Relaxed structures: PtCuPTe2

In PtCuPTe2, every Pt atom was replaced by Ni or Pd. Each began in the structure of PtCuPTe2, and the atoms and the lattice relaxed within its symmetry.

NiCuPTe2 (Cmc21), unstable to distortion according to a learned potential, relaxed in PBEsol (VASP):
{"group": "Cmc2_1", "cell": {"a": 3.7, "b": 17.357, "c": 6.057}, "sites": [["Cu", "4a", 0, 0.0401, 0.9862], ["Ni", "4a", 0, 0.3064, 0.9813], ["P", "4a", 0, 0.2597, 0.6213], ["Te", "4a", 0, 0.0973, 0.3678], ["Te", "4a", 0, 0.3738, 0.3507]]}

PdCuPTe2 (Cmc21), relaxed in PBEsol (VASP):
{"group": "Cmc2_1", "cell": {"a": 3.978, "b": 17.158, "c": 6.229}, "sites": [["Cu", "4a", 0, 0.0474, 0.9875], ["P", "4a", 0, 0.2614, 0.6098], ["Pd", "4a", 0, 0.3096, 0.9795], ["Te", "4a", 0, 0.0914, 0.3698], ["Te", "4a", 0, 0.3781, 0.3606]]}

NiCuPTe2 (Cmc21), held on the lattice of PtCuPTe2, relaxed in r2SCAN (VASP):
{"group": "Cmc2_1", "cell": {"a": 3.987, "b": 17.336, "c": 6.252}, "sites": [["Cu", "4a", 0, 0.0468, 0.9856], ["Ni", "4a", 0, 0.309, 0.981], ["P", "4a", 0, 0.2594, 0.6126], ["Te", "4a", 0, 0.0952, 0.3723], ["Te", "4a", 0, 0.3736, 0.3556]]}

NiCuPTe2 (Cmc21), held on the lattice of PtCuPTe2, relaxed in PBEsol (VASP):
{"group": "Cmc2_1", "cell": {"a": 3.966, "b": 17.196, "c": 6.194}, "sites": [["Cu", "4a", 0, 0.0445, 0.9812], ["Ni", "4a", 0, 0.3077, 0.9826], ["P", "4a", 0, 0.2586, 0.6199], ["Te", "4a", 0, 0.0984, 0.3687], ["Te", "4a", 0, 0.3742, 0.3548]]}
